Relaxed point defects in TaSb11Li4O32 (Fmmm)

Each is one defect in a periodic cell, named by the atoms that it adds and removes. Nearby atoms may have rearranged, and its site needn't be the most stable one. Unless it was free, the lattice is the bulk crystal's, which may come from another functional.

Ta in place of one O atom (Li8O63Sb22Ta3, charge +6, atomic moments summing to 0.7 μB), loosely relaxed in r2SCAN:
96
Lattice="6.7075 6.4919 0 -6.7075 6.4919 0 0 0 12.3368" pbc="T T T"
O 1.367 3.121 0.038
O -4.586 6.593 0.031
O -1.278 9.718 0.007
Sb 0.038 9.607 1.434
Sb 0.053 3.34 1.462
O -3.39 4.422 1.531
O 3.394 4.484 1.534
O 0.071 5.261 1.481
Sb -3.26 6.299 1.482
Sb 3.352 6.441 1.544
O 0.057 7.7 1.52
O 0.114 11.666 1.462
O -0.073 1.243 1.681
O 3.637 8.385 1.715
O -4.633 6.519 2.995
O -2.073 6.603 2.969
Ta 0.126 12.771 2.999
Li -1.619 1.599 3.132
O 1.295 3.221 3.066
Sb 3.396 3.288 3.112
O -1.233 3.37 3.075
O 4.792 6.287 3.075
Li 0.086 6.47 3.093
O 2.146 6.488 3.076
O -1.184 9.815 3.066
O 1.299 9.762 3.073
Sb 3.304 9.77 3.095
O -0.035 1.229 4.519
O -3.35 4.582 4.52
O 3.617 8.408 4.473
O 3.372 4.514 4.593
Sb 3.334 6.449 4.62
Sb -3.242 6.524 4.588
O -3.317 8.448 4.572
O 0.111 11.736 4.647
Sb 0.072 3.348 4.703
O 0.091 5.256 4.689
O -0.003 7.723 4.65
Sb 0.022 9.619 4.712
O 1.353 3.126 6.144
O -1.249 3.202 6.129
O -4.611 6.536 6.108
O 4.701 6.484 6.128
O -1.256 9.843 6.149
O 1.366 9.762 6.109
Sb 0.042 0.05 6.24
Li -3.274 3.262 6.206
O -2.049 6.481 6.166
Ta 0.046 6.503 6.226
O 2.144 6.553 6.182
Li -3.311 9.759 6.216
Sb 0.042 3.233 7.642
O 0.072 5.177 7.579
O 0.035 7.843 7.572
Sb 0.074 9.792 7.637
O 0.009 1.286 7.689
O -3.348 4.551 7.747
O 3.396 4.562 7.735
O -3.304 8.479 7.737
O 0.097 11.738 7.65
Sb -3.341 6.515 7.778
Sb 3.433 6.53 7.796
O 3.453 8.492 7.758
O 1.319 3.246 9.242
Li -6.658 6.488 9.199
O -1.981 6.502 9.196
Li 0.052 6.494 9.23
O 2.077 6.549 9.212
Sb -3.3 9.77 9.217
O -1.207 9.785 9.241
Sb -3.294 3.286 9.251
O -1.206 3.289 9.258
O -4.649 6.537 9.253
O 4.745 6.492 9.264
O 1.317 9.755 9.255
Sb -3.28 6.539 10.648
O 3.364 4.565 10.713
Sb 3.378 6.527 10.668
O -3.275 8.498 10.732
O 3.421 8.486 10.738
O 0.04 1.325 10.822
Sb 0.076 3.311 10.838
O -3.31 4.574 10.759
O 0.1 5.236 10.849
O 0.017 7.734 10.825
Sb 0.041 9.664 10.829
O 0.067 11.665 10.918
Ta 0.001 0.044 12.125
Li 3.398 3.376 12.191
Li -3.271 3.187 12.277
O -1.228 3.221 12.336
O -2.024 6.53 12.313
Sb 0.079 6.497 12.311
O 2.137 6.54 12.316
O 4.692 6.489 12.332
O 1.343 9.688 12.331

Ta in place of one Li atom (Li7O64Sb22Ta3, charge +4), loosely relaxed in r2SCAN:
96
Lattice="6.7075 6.4919 0 -6.7075 6.4919 0 0 0 12.3368" pbc="T T T"
O -1.299 3.23 0.013
O 1.298 3.229 0.012
O -4.648 6.492 0.012
O 4.647 6.492 0.013
O -1.299 9.754 0.013
O 1.298 9.755 0.013
Sb 0 3.339 1.468
O 0 5.262 1.511
O 0 7.722 1.511
Sb 0 9.645 1.469
O 0 1.276 1.56
O -3.395 4.538 1.606
O 3.394 4.538 1.605
Sb -3.306 6.492 1.567
Sb 3.304 6.492 1.568
O -3.395 8.446 1.605
O 3.394 8.446 1.605
O 0 11.707 1.562
Ta -0.001 0 3.016
Sb -3.354 3.246 3.082
O -1.26 3.23 3.08
O 1.26 3.23 3.08
Sb 3.354 3.246 3.082
O -4.729 6.492 3.08
O -2.079 6.492 3.086
Li -0.002 6.493 3.107
O 2.078 6.492 3.086
O 4.729 6.492 3.079
O -1.261 9.753 3.08
O 1.26 9.753 3.08
O 0 1.234 4.625
O -3.389 4.538 4.557
O 3.389 4.538 4.557
Sb -3.305 6.492 4.603
Sb 3.305 6.492 4.602
O -3.389 8.446 4.557
O 3.389 8.446 4.557
O 0 11.749 4.624
Sb -0.001 3.316 4.699
O -0.001 5.233 4.702
O -0.001 7.751 4.702
Sb 0 9.668 4.698
O -1.304 3.171 6.144
O 1.303 3.171 6.144
O -1.303 9.812 6.145
O 1.303 9.812 6.144
Li -3.355 3.246 6.182
Li 3.354 3.246 6.182
O -4.655 6.491 6.151
O -2.101 6.492 6.192
Ta -0.001 6.491 6.212
O 2.1 6.492 6.191
O 4.655 6.491 6.151
Sb 0 -0.001 6.261
Sb 0 3.224 7.642
O 0 5.169 7.596
O 0 7.813 7.596
Sb 0 9.759 7.642
O 0 1.271 7.691
O 0 11.711 7.692
O -3.369 4.526 7.763
O 3.368 4.525 7.764
Sb -3.378 6.492 7.808
Sb 3.376 6.492 7.807
O -3.369 8.458 7.763
O 3.368 8.458 7.764
O -2.033 6.492 9.236
Li 0 6.492 9.236
O 2.033 6.492 9.236
Li 6.707 6.491 9.229
Sb -3.354 3.246 9.256
O -1.262 3.245 9.257
O 1.262 3.245 9.257
Sb 3.353 3.245 9.256
O -4.692 6.491 9.277
O 4.691 6.492 9.276
O -1.262 9.739 9.257
O 1.262 9.739 9.258
Sb -3.337 6.492 10.699
Sb 3.336 6.492 10.701
O -3.348 4.526 10.751
O 3.348 4.526 10.751
O -0.001 5.246 10.843
O 0 7.738 10.842
O -3.348 8.457 10.752
O 3.348 8.457 10.751
O -0.001 1.325 10.874
Sb 0 3.318 10.851
Sb -0.001 9.666 10.852
O -0.001 11.658 10.875
Ta 0 0.001 12.14
Li -3.354 3.246 12.324
Li 3.354 3.246 12.324
O -2.077 6.492 12.327
Sb 0 6.492 12.329
O 2.076 6.492 12.327

Sb in place of one O atom (Li8O63Sb23Ta2, charge +1), loosely relaxed in r2SCAN:
96
Lattice="6.7075 6.4919 0 -6.7075 6.4919 0 0 0 12.3368" pbc="T T T"
O 1.326 3.372 0.015
O -4.609 6.487 0.006
O 4.634 6.546 0.015
O -1.268 9.77 0.012
O 0.065 1.356 1.39
Sb -0.014 3.391 1.458
O -0.035 5.329 1.488
O 0.078 7.796 1.469
O -3.366 8.424 1.533
O 3.258 8.469 1.547
Sb 0.046 9.737 1.469
O -3.388 4.553 1.552
Sb -3.247 6.479 1.561
Sb 3.291 6.535 1.58
O -0.07 11.807 1.625
O 3.615 4.587 1.656
O -1.353 3.274 2.887
O 1.344 3.353 2.893
Sb 3.273 3.18 3.027
Sb -3.323 3.259 3.035
O -1.278 9.588 3.031
O -4.571 6.425 3.073
O 2.035 6.448 3.089
O -2.006 6.534 3.087
Li 0.012 6.504 3.122
O 4.635 6.668 3.087
O 1.309 9.737 3.05
Li -1.578 11.408 3.148
Sb 0.139 0.357 3.26
O -0.146 11.578 4.41
O -3.273 4.526 4.548
O 3.531 4.557 4.451
O -3.443 8.439 4.547
Sb -3.229 6.474 4.623
Sb 3.261 6.531 4.616
O 3.318 8.487 4.558
O 0.076 7.753 4.72
Sb 0.041 9.667 4.691
O -0.021 5.182 4.804
Sb -0.028 3.199 4.853
Li -3.338 3.271 6.208
O -4.489 6.459 6.191
O -2.017 6.543 6.21
Ta 0.014 6.466 6.244
O 2.056 6.466 6.203
O 4.514 6.513 6.193
Li -3.33 9.753 6.201
O -1.287 9.752 6.15
O 1.331 9.863 6.153
O 1.346 3.241 6.349
Sb 0.003 0.174 6.366
O -1.332 3.215 6.391
O 0.057 7.855 7.621
Sb 0.016 9.799 7.63
O 0.013 5.237 7.703
O -0.023 11.745 7.721
Sb 0.027 3.264 7.77
O -3.334 4.547 7.805
O 3.398 4.542 7.8
Sb -3.326 6.512 7.813
Sb 3.349 6.508 7.818
O -3.319 8.478 7.806
O 3.303 8.475 7.806
O 0.033 1.336 7.966
Sb -3.345 3.269 9.28
Li -6.694 6.48 9.305
O -4.657 6.509 9.278
O -2.009 6.52 9.269
O 2.041 6.477 9.278
O 4.685 6.538 9.278
Li 0.019 6.563 9.252
Sb -3.321 9.76 9.282
O -1.247 9.756 9.266
O 1.28 9.798 9.265
O -1.265 3.307 9.351
O 1.311 3.33 9.353
Sb -3.336 6.512 10.714
Sb 3.37 6.512 10.719
O 3.426 4.549 10.773
O -3.351 4.552 10.765
O 0 5.302 10.842
O 0.052 7.808 10.842
O -3.331 8.479 10.771
O 3.324 8.478 10.769
Sb 0.019 9.743 10.847
O 0.036 1.366 10.937
Sb 0.022 3.359 10.895
O -0.016 11.707 10.883
Ta 0.016 0.036 12.229
Li -3.345 3.275 12.314
O -1.305 3.306 12.325
O -2.045 6.53 12.306
Sb 0.022 6.548 12.319
O 2.089 6.463 12.324
Li -3.31 9.768 12.32
O 1.322 9.855 12.333

Sb in place of one O atom (Li8O63Sb23Ta2, charge +3), loosely relaxed in r2SCAN:
96
Lattice="6.7075 6.4919 0 -6.7075 6.4919 0 0 0 12.3368" pbc="T T T"
O 1.325 3.367 0.009
O -4.614 6.458 0.026
O -2.051 6.543 0.004
Sb 0.016 6.534 0.007
O 2.086 6.471 0.009
O 4.633 6.528 0.027
O -1.27 9.781 0.032
O 1.328 9.871 0.017
O 0.066 1.359 1.444
Sb -0.007 3.367 1.433
O -0.03 5.296 1.534
O 0.086 7.791 1.487
Sb 0.049 9.735 1.475
O -3.287 4.534 1.612
Sb -3.278 6.479 1.578
Sb 3.304 6.541 1.586
O -3.475 8.436 1.581
O 3.345 8.487 1.59
O 3.566 4.57 1.699
O -0.078 11.843 1.667
O -1.271 9.597 3.05
O -1.249 3.213 3.075
Sb -3.353 3.252 3.091
O 1.263 3.302 3.075
O -4.613 6.395 3.103
O 2.056 6.463 3.094
O -2.034 6.573 3.091
Li 0.008 6.578 3.105
O 4.669 6.673 3.104
Sb -3.404 9.658 3.082
O 1.301 9.764 3.069
Li -1.582 11.415 3.083
Sb 0.122 0.366 3.268
O -0.166 11.638 4.385
O 3.527 4.552 4.475
O -3.232 4.523 4.573
Sb -3.236 6.473 4.638
Sb 3.271 6.525 4.63
O -3.427 8.433 4.581
O 3.289 8.48 4.583
Sb -0.016 3.432 4.679
O -0.033 5.307 4.695
O 0.079 7.798 4.726
Sb 0.039 9.719 4.705
O -1.272 3.044 6.111
O 1.298 3.123 6.085
O -4.489 6.433 6.194
O 2.043 6.462 6.198
O 4.516 6.495 6.195
O -2.007 6.552 6.209
Li -3.286 9.745 6.197
Li 3.341 9.746 6.205
O -1.277 9.789 6.163
O 1.323 9.906 6.164
Ta 0.015 6.573 6.253
Sb 0.003 0.161 6.355
O 0 5.154 7.558
O 0.058 7.872 7.632
Sb 0.024 3.224 7.664
Sb 0.016 9.842 7.656
O -0.028 11.771 7.743
O -3.27 4.53 7.784
O 3.35 4.526 7.78
Sb -3.327 6.5 7.816
Sb 3.351 6.496 7.819
O -3.368 8.473 7.791
O 3.346 8.471 7.791
O 0.043 1.344 7.948
Sb -3.332 3.262 9.276
O -1.25 3.301 9.283
O 1.292 3.333 9.284
Li -6.694 6.485 9.313
O -4.651 6.474 9.285
O -2 6.535 9.262
Li 0.015 6.544 9.284
O 2.028 6.487 9.266
O 4.679 6.513 9.283
Sb -3.336 9.752 9.278
O -1.25 9.753 9.272
O 1.284 9.797 9.271
Sb -3.323 6.505 10.718
Sb 3.354 6.505 10.719
O -3.312 4.544 10.767
O 3.392 4.541 10.771
O -3.351 8.472 10.772
O 3.334 8.472 10.769
Sb 0.022 3.356 10.851
O -0.009 5.295 10.855
O 0.053 7.796 10.865
Sb 0.02 9.726 10.86
O -0.019 11.699 10.891
O 0.04 1.367 10.96
Ta 0.01 0.015 12.222
Li -3.334 3.275 12.324
O -1.3 3.293 12.323
Li -3.321 9.768 12.328

Sb in place of one O atom (Li8O63Sb23Ta2, charge +5), loosely relaxed in r2SCAN:
96
Lattice="6.7075 6.4919 0 -6.7075 6.4919 0 0 0 12.3368" pbc="T T T"
O -1.267 3.232 0.025
O 1.333 3.171 0.006
O 4.668 6.441 0.01
O -4.596 6.487 0.008
O 2.134 6.503 0.019
O -1.293 9.746 0
O 1.321 9.675 0.026
Sb 0.054 3.309 1.461
O 0.047 5.24 1.506
Sb -3.185 6.465 1.48
O -0.046 7.708 1.511
Sb -0.008 9.643 1.456
O -0.044 1.223 1.645
O 3.335 4.448 1.573
O -3.522 4.559 1.63
Sb 3.379 6.409 1.591
O 0.056 11.687 1.554
O -3.468 8.36 1.653
O 3.59 8.405 1.678
Sb -6.014 6.385 3.043
Li -1.496 1.492 3.119
O 1.288 3.195 3.083
O -1.244 3.33 3.089
O 4.732 6.264 3.088
O -2.084 6.414 3.079
Li 0.102 6.475 3.108
O 2.104 6.496 3.081
Sb -3.334 9.716 3.081
O -1.267 9.706 3.082
O 1.26 9.699 3.084
Sb 3.304 9.745 3.083
O -0.016 1.213 4.538
O -3.515 4.566 4.53
O -3.458 8.357 4.506
O 3.582 8.401 4.485
O 3.31 4.444 4.593
Sb 3.367 6.403 4.575
O 0.069 11.705 4.602
Sb 0.07 3.336 4.71
O 0.06 5.242 4.705
Sb -3.159 6.466 4.691
O -0.046 7.716 4.701
Sb -0.01 9.63 4.708
O -1.266 3.181 6.125
O 4.687 6.437 6.134
O -4.605 6.488 6.142
O 1.323 9.734 6.129
O 1.34 3.118 6.161
O -2.023 6.446 6.244
Sb -6.691 6.475 6.215
Ta 0.117 6.483 6.247
O 2.163 6.502 6.172
Li -3.348 9.719 6.218
Li 3.382 9.675 6.205
O -1.295 9.809 6.154
Sb 0.022 3.191 7.647
O 0.067 5.141 7.592
O 0.031 7.803 7.608
Sb 0.031 9.752 7.645
O -0.006 1.239 7.66
O 0.06 11.7 7.655
O -3.361 4.499 7.756
O 3.387 4.505 7.759
Sb -3.366 6.464 7.823
Sb 3.434 6.469 7.809
O -3.33 8.428 7.765
O 3.434 8.433 7.76
O -2.013 6.447 9.236
Li -6.685 6.471 9.216
O 2.073 6.488 9.223
Sb -3.326 3.222 9.255
O -1.235 3.236 9.256
O 1.288 3.196 9.252
O 4.733 6.448 9.285
O -4.685 6.475 9.274
Li 0.029 6.463 9.256
Sb -3.327 9.716 9.254
O -1.231 9.737 9.257
O 1.293 9.719 9.255
O 3.345 4.504 10.749
Sb -3.327 6.466 10.683
Sb 3.365 6.468 10.699
O -3.304 8.429 10.746
O 3.392 8.432 10.748
Sb 0.03 3.29 10.85
O -3.333 4.502 10.754
O 0.08 5.219 10.848
O 0.032 7.714 10.837
O 0.004 1.304 10.899
Sb 0.031 9.643 10.851
O 0.051 11.633 10.913
Ta 0.001 12.963 12.173
O -2.006 6.445 12.285
Sb 0.088 6.475 12.328
Li -3.349 9.719 12.289
Li 3.384 9.675 12.3

Sb in place of one O atom (Li8O63Sb23Ta2, charge -1), loosely relaxed in r2SCAN:
96
Lattice="6.7075 6.4919 0 -6.7075 6.4919 0 0 0 12.3368" pbc="T T T"
O 3.633 4.668 1.406
O -0.126 5.425 1.404
Sb 0.03 9.729 1.426
O -0.046 11.637 1.403
O 0.042 1.113 1.493
Sb 0.009 3.48 1.455
O -3.391 4.47 1.531
Sb -3.207 6.366 1.526
O 0.064 7.808 1.47
Sb 3.351 6.565 1.568
O -3.495 8.258 1.596
O 3.154 8.469 1.568
Li -0.329 12.55 3.035
Sb 1.468 1.69 3.089
O -1.498 3.225 3.094
Sb 3.487 3.613 3.084
O -4.615 6.252 3.083
O 2.076 6.286 3.088
O -2.006 6.4 3.081
Li 0.023 6.582 3.094
O 4.627 6.634 3.078
O -1.229 9.74 3.084
Sb 3.298 9.717 3.085
O 1.267 9.794 3.082
O -3.39 4.47 4.634
Sb -3.194 6.364 4.643
Sb 3.363 6.567 4.595
O -3.507 8.254 4.571
O 3.141 8.468 4.605
O 0.049 1.182 4.717
Sb -0.033 3.459 4.698
O 0.063 7.826 4.738
Sb 0.032 9.735 4.736
O -0.042 11.669 4.703
O 3.632 4.671 4.756
O -0.191 5.426 4.766
O -1.31 3.234 6.186
Li 3.317 3.246 6.2
O -4.618 6.388 6.212
O 2.103 6.492 6.219
O 4.655 6.641 6.21
O -1.318 9.709 6.184
Li 3.345 9.731 6.212
O 1.311 9.834 6.234
Sb 0.024 12.955 6.208
O 1.319 3.364 6.255
O -2.06 6.517 6.277
Ta 0.057 6.534 6.288
Sb 0.007 3.229 7.647
O 0.064 1.274 7.672
O -0.029 5.215 7.668
O 0.02 7.856 7.691
Sb -0.029 9.79 7.662
O -0.086 11.735 7.71
O -3.321 4.544 7.781
O 3.439 4.554 7.773
Sb -3.389 6.514 7.801
Sb 3.406 6.517 7.795
O -3.404 8.479 7.775
O 3.327 8.482 7.775
O -1.267 3.231 9.246
Sb -3.362 3.27 9.249
O 1.279 3.303 9.244
O -2.06 6.545 9.243
Li -0.007 6.498 9.235
O 2.067 6.475 9.236
O 1.263 9.809 9.247
Li -0.006 0.04 9.265
Sb 3.339 3.273 9.251
O -4.704 6.47 9.259
O 4.702 6.571 9.267
O -1.294 9.734 9.252
O -3.311 4.542 10.725
O 3.422 4.554 10.731
Sb -3.377 6.51 10.7
Sb 3.375 6.518 10.709
O 0.05 7.803 10.738
O -3.396 8.476 10.723
O 3.319 8.484 10.721
Sb 0.009 3.313 10.841
O -0.038 5.273 10.79
Sb -0.018 9.752 10.837
O 0.057 1.338 10.868
O -0.075 11.68 10.857
O 1.331 3.386 12.233
O -2.047 6.524 12.234
Sb 0.029 6.59 12.235
Ta 0.014 0.033 12.273
Li 3.333 3.246 12.299
O -1.292 3.262 12.32
O -4.609 6.407 12.288
O 2.083 6.505 12.284
O 4.634 6.646 12.287
O -1.312 9.612 12.309
O 1.317 9.743 12.27
Li 3.356 9.726 12.294

Sb in place of one O atom (Li8O63Sb23Ta2, charge +2, atomic moments summing to 0.8 μB), loosely relaxed in r2SCAN:
96
Lattice="6.7075 6.4919 0 -6.7075 6.4919 0 0 0 12.3368" pbc="T T T"
O 1.324 3.372 0.014
O -4.609 6.471 0.015
O 4.635 6.538 0.02
O -1.27 9.776 0.022
O 1.324 9.868 0.008
O 0.067 1.357 1.411
Sb -0.01 3.382 1.451
O -0.035 5.316 1.506
O 0.083 7.795 1.48
Sb 0.045 9.737 1.473
O -3.331 4.542 1.578
Sb -3.259 6.478 1.569
Sb 3.299 6.536 1.582
O -3.419 8.429 1.555
O 3.303 8.477 1.567
O -0.073 11.826 1.649
O 3.587 4.577 1.675
O -1.302 3.254 2.983
O 1.304 3.338 2.984
O -1.274 9.592 3.043
Sb -3.334 3.255 3.062
O -4.591 6.403 3.082
Li 0.011 6.533 3.113
O 2.046 6.455 3.091
O -2.02 6.553 3.091
O 4.652 6.668 3.094
Sb -3.425 9.665 3.053
O 1.306 9.749 3.06
Li -1.588 11.406 3.145
Sb 0.132 0.351 3.253
O -0.151 11.606 4.4
O 3.533 4.555 4.461
O -3.259 4.523 4.56
Sb -3.236 6.472 4.628
Sb 3.264 6.528 4.624
O -3.448 8.435 4.562
O 3.311 8.483 4.569
O 0.08 7.77 4.721
Sb 0.044 9.688 4.701
Sb -0.021 3.302 4.758
O -0.028 5.224 4.753
O 1.327 3.203 6.236
Li -3.347 3.262 6.207
O -4.491 6.446 6.193
O -2.015 6.547 6.207
Ta 0.012 6.516 6.246
O 2.049 6.461 6.2
O 4.515 6.505 6.194
Li -3.315 9.748 6.2
O -1.283 9.766 6.153
O 1.33 9.88 6.159
O -1.308 3.146 6.27
Sb 0.003 0.177 6.36
O 0.003 5.203 7.644
O 0.057 7.86 7.62
Sb 0.015 9.821 7.638
Sb 0.025 3.25 7.724
O -0.027 11.759 7.723
O -3.298 4.538 7.795
O 3.376 4.534 7.791
Sb -3.327 6.506 7.816
Sb 3.35 6.502 7.817
O -3.344 8.475 7.799
O 3.32 8.472 7.799
O 0.043 1.344 7.958
Sb -3.34 3.265 9.278
O -1.26 3.303 9.319
O 1.304 3.335 9.321
Li -6.695 6.485 9.306
O -4.655 6.489 9.281
O -2.004 6.53 9.264
Li 0.018 6.543 9.257
O 2.035 6.481 9.272
O 4.681 6.528 9.28
Sb -3.328 9.756 9.28
O -1.247 9.754 9.267
O 1.281 9.8 9.265
Sb -3.329 6.509 10.713
Sb 3.362 6.509 10.719
O -3.33 4.548 10.766
O 3.414 4.546 10.771
O -0.007 5.3 10.849
O -3.343 8.476 10.772
O 3.327 8.475 10.769
O 0.04 1.367 10.946
Sb 0.022 3.359 10.871
O 0.056 7.805 10.852
Sb 0.02 9.736 10.854
O -0.019 11.704 10.885
Ta 0.015 0.027 12.222
Li -3.34 3.274 12.318
O -1.3 3.298 12.326
O -2.048 6.539 12.321
Sb 0.02 6.545 12.331
O 2.088 6.467 12.334
Li -3.315 9.767 12.323

Sb in place of one O atom (Li8O63Sb23Ta2, charge +4, atomic moments summing to 0.8 μB), loosely relaxed in r2SCAN:
96
Lattice="6.7075 6.4919 0 -6.7075 6.4919 0 0 0 12.3368" pbc="T T T"
O 1.322 3.365 0.004
O -4.615 6.462 0.025
Sb 0.019 6.537 0.009
O 2.089 6.469 0.01
O 4.639 6.531 0.027
O -1.269 9.798 0.05
O 1.326 9.898 0.034
Sb -0.008 3.38 1.427
O 0.07 1.365 1.462
O -0.034 5.303 1.538
O 0.088 7.796 1.496
Sb 0.049 9.738 1.492
O -3.285 4.545 1.618
Sb -3.274 6.491 1.57
Sb 3.31 6.547 1.581
O -3.464 8.45 1.587
O 3.339 8.494 1.598
O 3.583 4.579 1.715
O -0.083 11.863 1.712
O -1.246 3.199 3.079
Sb -3.354 3.263 3.094
O 1.257 3.285 3.082
O -4.628 6.423 3.096
O 2.063 6.462 3.089
O -2.04 6.583 3.089
Li 0.007 6.585 3.101
O 4.687 6.694 3.115
O -1.25 9.628 3.089
Sb -3.405 9.669 3.092
O 1.295 9.8 3.094
Li -1.58 11.43 3.135
Sb 0.119 0.388 3.231
O 3.543 4.569 4.485
O -0.122 11.686 4.525
O -3.243 4.537 4.577
Sb -3.247 6.484 4.625
Sb 3.266 6.541 4.626
O -3.422 8.442 4.589
O 3.275 8.491 4.586
Sb -0.022 3.455 4.675
O -0.043 5.324 4.682
O 0.091 7.778 4.735
Sb 0.052 9.686 4.73
O -1.275 3.036 6.095
O 1.298 3.132 6.066
Li -3.366 3.259 6.205
O -4.57 6.447 6.167
O -2.046 6.549 6.213
O 2.068 6.46 6.207
O 4.577 6.516 6.175
Li -3.285 9.751 6.196
O -1.271 9.771 6.177
O 1.325 9.889 6.192
Sb -0.005 0.024 6.3
Ta 0.006 6.549 6.263
O -0.006 5.128 7.544
Sb 0.026 3.192 7.639
O 0.056 7.838 7.645
Sb 0.016 9.795 7.68
O -0.038 11.737 7.73
O 0.058 1.283 7.811
O -3.294 4.537 7.775
O 3.376 4.532 7.773
Sb -3.358 6.505 7.818
Sb 3.37 6.501 7.822
O -3.39 8.476 7.777
O 3.354 8.472 7.78
O -2.013 6.542 9.246
Sb -3.332 3.262 9.27
O -1.242 3.254 9.256
O 1.283 3.295 9.259
Li -6.696 6.49 9.29
O -4.67 6.477 9.289
Li 0.013 6.531 9.289
O 2.036 6.486 9.257
O 4.692 6.526 9.285
O -1.25 9.741 9.28
Sb -3.337 9.752 9.272
O 1.282 9.793 9.279
Sb -3.321 6.509 10.713
Sb 3.354 6.508 10.717
Sb 0.02 3.355 10.841
O -3.297 4.546 10.757
O 3.388 4.543 10.761
O -3.354 8.475 10.768
O 3.329 8.475 10.766
O -0.014 5.293 10.851
O 0.059 7.798 10.87
Sb 0.02 9.726 10.876
O -0.024 11.7 10.884
O 0.042 1.361 10.958
Ta -6.694 6.501 12.211
Li -3.335 3.281 12.324
O -1.299 3.283 12.319
Li 3.386 3.281 12.327
O -2.049 6.55 12.335

Sb in place of one Li atom (Li7O64Sb23Ta2, charge +4), loosely relaxed in r2SCAN:
96
Lattice="6.7075 6.4919 0 -6.7075 6.4919 0 0 0 12.3368" pbc="T T T"
O -1.3 3.221 0.014
O 1.3 3.221 0.013
Sb 0 6.491 0.008
O -1.297 9.76 0.013
O 1.297 9.761 0.013
Sb 0 3.316 1.468
O 0 5.249 1.517
O 0 7.735 1.516
Sb 0 9.669 1.473
O 0 11.73 1.549
O 0 1.253 1.55
O -3.396 4.537 1.606
O 3.395 4.537 1.605
Sb -3.322 6.492 1.561
Sb 3.321 6.492 1.562
O -3.395 8.447 1.605
O 3.394 8.447 1.605
Sb 0 -0.001 3.065
Sb -3.354 3.246 3.084
O -1.26 3.222 3.083
O 1.26 3.222 3.083
Sb 3.353 3.246 3.083
O -4.739 6.492 3.086
O -2.098 6.492 3.081
Li -0.001 6.492 3.1
O 2.097 6.492 3.082
O 4.739 6.492 3.086
O -1.262 9.762 3.084
O 1.261 9.762 3.085
O -0.001 1.242 4.62
O -3.379 4.537 4.561
O 3.379 4.537 4.561
Sb -3.311 6.492 4.607
Sb 3.31 6.492 4.606
O -3.38 8.447 4.561
O 3.379 8.446 4.561
O -0.001 11.741 4.621
Sb -0.001 3.331 4.694
O -0.001 5.242 4.695
O -0.001 7.741 4.695
Sb -0.001 9.652 4.693
O -1.301 3.167 6.141
O 1.3 3.167 6.141
O -1.301 9.816 6.141
O 1.3 9.816 6.14
Li -3.354 3.246 6.181
Li 3.353 3.246 6.181
O -4.658 6.492 6.155
O -2.101 6.492 6.193
Ta 0 6.492 6.216
O 2.1 6.492 6.193
O 4.657 6.492 6.155
Sb 0 0 6.261
Sb 0 3.223 7.641
O 0 5.168 7.594
O 0 7.815 7.594
Sb 0 9.761 7.641
O -0.001 1.27 7.69
O -0.001 11.713 7.69
O -3.369 4.526 7.761
O 3.368 4.526 7.761
Sb -3.376 6.492 7.81
Sb 3.375 6.492 7.81
O -3.37 8.458 7.761
O 3.369 8.458 7.761
Li 0 -0.001 9.23
O -2.028 6.492 9.233
Li 0 6.492 9.244
O 2.028 6.492 9.233
Sb -3.354 3.246 9.255
O -1.261 3.247 9.255
O 1.261 3.247 9.255
Sb 3.353 3.246 9.255
O -4.689 6.491 9.277
O 4.689 6.492 9.277
O -1.262 9.737 9.253
O 1.262 9.738 9.253
O -3.341 4.526 10.748
O 3.341 4.526 10.748
Sb -3.331 6.492 10.699
Sb 3.33 6.492 10.698
O -3.341 8.458 10.748
O 3.341 8.458 10.748
O -0.001 1.33 10.869
Sb 0 3.32 10.855
O -0.001 5.247 10.851
O 0 7.736 10.851
Sb 0 9.664 10.851
O -0.001 11.653 10.872
Ta 0 0.002 12.136
O -4.641 6.492 12.335
O -2.077 6.492 12.331
O 2.077 6.492 12.331
O 4.641 6.492 12.335
Li -3.352 9.738 12.323
Li 3.352 9.738 12.324
